Relaxed structures from a DFT study of C on O's site in Al2O3 (R-3c)

They can include metastable forms, forms that only their symmetry keeps from distorting, and reference structures, such as a clean host or a free molecule. Many lattices were held, and may come from another functional. Learned potentials proposed many of the starting structures, and made any amorphous part.

A supercell with the defect (76 Al, 1 C and 113 O atoms, charge +3, net moment 1 μB), relaxed in HSE06:
190
Lattice="4.7596 10.9917 -4.3321 7.1393 -9.6178 -4.3321 -11.8989 -1.374 -4.3321" pbc="T T T"
Al 0.002 0.003 -11.09
Al 0.002 -2.74 -10.605
Al -2.38 1.37 -10.586
Al 2.382 1.371 -10.596
O -0.916 -4.115 -9.755
O -0.725 -1.265 -9.753
O 1.458 0.005 -9.766
O -0.733 1.267 -9.759
O 4.034 1.263 -9.751
O -3.122 2.877 -9.774
O 1.644 2.858 -9.752
O -0.92 4.118 -9.753
O -3.1 -5.385 -9.744
O -3.092 -2.859 -9.737
O 1.645 -2.864 -9.739
O 4.033 -1.261 -9.746
O -3.3 0.002 -9.744
O 6.218 0.005 -9.739
O -3.049 5.391 -9.719
Al 0 -5.49 -8.995
Al -4.749 -5.504 -8.911
Al -2.373 -1.363 -8.92
Al 2.387 -1.36 -8.928
Al 7.137 -1.373 -8.893
Al -4.76 2.737 -8.911
Al -0.012 2.747 -8.911
Al 4.746 2.737 -8.904
Al -2.354 6.889 -8.872
Al 0.002 0.027 -8.455
Al -4.768 -8.246 -8.432
Al -2.39 -4.12 -8.434
Al 2.385 -4.117 -8.43
Al -4.752 -0.009 -8.416
Al 4.766 0.001 -8.422
Al 9.519 0.004 -8.415
Al -2.366 4.122 -8.405
Al 2.345 4.087 -8.424
Al -4.751 8.258 -8.402
O -3.842 -9.614 -7.592
O -1.649 -8.351 -7.586
O -6.438 -8.345 -7.605
O -4.049 -6.759 -7.584
O 0.776 -6.757 -7.57
O -6.232 -5.489 -7.578
O -1.472 -5.511 -7.592
O -4.03 -4.24 -7.577
O 5.474 -4.243 -7.585
O -6.403 -2.632 -7.562
O 3.105 -2.632 -7.57
O 7.866 -2.633 -7.57
O -3.817 -1.393 -7.578
O 5.685 -1.367 -7.576
O 10.447 -1.382 -7.597
O 0.956 -1.326 -7.616
O -6.402 -0.116 -7.574
O -1.638 -0.131 -7.591
O 3.121 -0.1 -7.578
O 7.875 -0.112 -7.574
O -4.027 1.484 -7.587
O 0.727 1.493 -7.591
O 5.498 1.483 -7.587
O 10.246 1.492 -7.586
O -1.467 2.74 -7.588
O 3.302 2.744 -7.584
O 8.062 2.742 -7.573
O -6.21 2.751 -7.591
O -4.037 4.014 -7.601
O 0.705 4.009 -7.583
O 5.482 3.97 -7.551
O -6.407 5.604 -7.596
O -1.653 5.611 -7.563
O -3.845 6.869 -7.585
O -6.407 8.125 -7.597
O -1.656 8.139 -7.573
O -4.027 9.737 -7.582
O 3.248 -5.494 -7.529
O 0.714 -4.241 -7.543
O -1.613 -2.685 -7.535
O 3.003 5.559 -7.52
O 0.899 6.887 -7.545
Al 0.078 -2.661 -6.855
Al 2.459 -6.989 -6.843
Al 4.778 -2.736 -6.758
Al -2.378 1.362 -6.76
Al -7.115 -6.874 -6.733
Al -2.422 -6.899 -6.743
Al -4.748 -2.757 -6.728
Al 9.518 -2.748 -6.745
Al -7.135 1.369 -6.747
Al 2.372 1.387 -6.743
Al 7.141 1.357 -6.726
Al 4.644 5.378 -6.686
Al -4.758 5.496 -6.743
Al -0.014 5.489 -6.716
Al -2.383 9.622 -6.733
Al -0.073 -5.602 -6.428
Al 2.373 -9.642 -6.252
Al -4.763 -5.491 -6.255
Al 4.769 -5.492 -6.272
Al -2.387 -1.387 -6.273
Al 2.424 -1.32 -6.277
Al -9.525 2.741 -6.254
Al -4.751 2.741 -6.268
Al 0.002 2.756 -6.27
Al -7.132 -1.373 -6.248
Al 7.153 -1.372 -6.25
Al 4.765 2.701 -6.244
Al -2.379 6.869 -6.239
Al 2.35 6.866 -6.201
Al 7.256 6.859 -6.12
O -0.713 -1.497 -5.453
O 6.197 5.517 -5.477
O 4.044 6.748 -5.466
O 6.382 8.312 -5.476
O 4.021 -9.71 -5.418
O 6.384 -8.122 -5.426
O 1.648 -8.041 -5.429
O -0.924 -6.879 -5.428
O 3.739 -6.794 -5.399
O -3.107 -5.608 -5.411
O 6.401 -5.606 -5.418
O -5.475 -4.007 -5.401
O 4.071 -3.995 -5.432
O -8.069 -2.76 -5.412
O -3.267 -2.773 -5.399
O 1.453 -2.699 -5.423
O 6.23 -2.745 -5.411
O -10.253 -1.496 -5.411
O -5.475 -1.494 -5.411
O 4.039 -1.493 -5.394
O -7.864 0.109 -5.41
O -3.095 0.1 -5.431
O 1.653 0.121 -5.419
O 6.417 0.107 -5.405
O -10.45 1.371 -5.416
O -5.674 1.374 -5.409
O -0.923 1.382 -5.429
O 3.837 1.363 -5.407
O -7.86 2.632 -5.416
O -3.114 2.635 -5.41
O 1.65 2.636 -5.417
O 6.413 2.629 -5.412
O -5.484 4.233 -5.419
O -0.73 4.228 -5.412
O 4.026 4.202 -5.392
O -3.31 5.488 -5.404
O 1.443 5.495 -5.387
O -0.733 6.758 -5.398
O 1.653 8.366 -5.408
O 3.834 9.62 -5.426
O -0.625 -4.226 -5.161
O 1.308 -5.312 -5.068
Al 4.746 -8.237 -4.569
Al 2.536 -3.951 -4.599
Al -9.524 0.003 -4.576
Al -4.745 -0.013 -4.589
Al 4.768 0.009 -4.56
Al 0.02 0.072 -4.583
Al -2.369 4.117 -4.589
Al 2.362 4.111 -4.558
Al 4.753 8.242 -4.582
Al -2.484 -4.16 -4.471
C 0.387 -4.641 -4.239
Al -4.774 -2.734 -4.077
Al 4.83 -2.713 -4.09
Al -0.06 -2.531 -4.122
Al -7.141 1.351 -4.104
Al -2.356 1.359 -4.124
Al 2.393 1.38 -4.086
Al -0.002 5.499 -4.078
Al 4.755 5.493 -4.07
Al 2.381 -6.9 -4.005
O -1.628 -2.867 -3.258
O -1.44 -0.017 -3.273
O -3.989 1.206 -3.274
O 0.728 1.269 -3.25
O 3.11 5.386 -3.251
O 3.023 -5.306 -3.244
O 3.055 -2.867 -3.234
O -4.025 -1.272 -3.245
O 0.749 -1.239 -3.241
O -6.202 0.008 -3.238
O 3.307 0 -3.242
O -1.678 2.854 -3.243
O 3.108 2.86 -3.241
O 0.917 4.122 -3.241
Al -2.384 -1.367 -2.397
Al 2.386 -1.346 -2.381
Al -0.005 2.755 -2.409
Al -0.01 0.017 -1.913
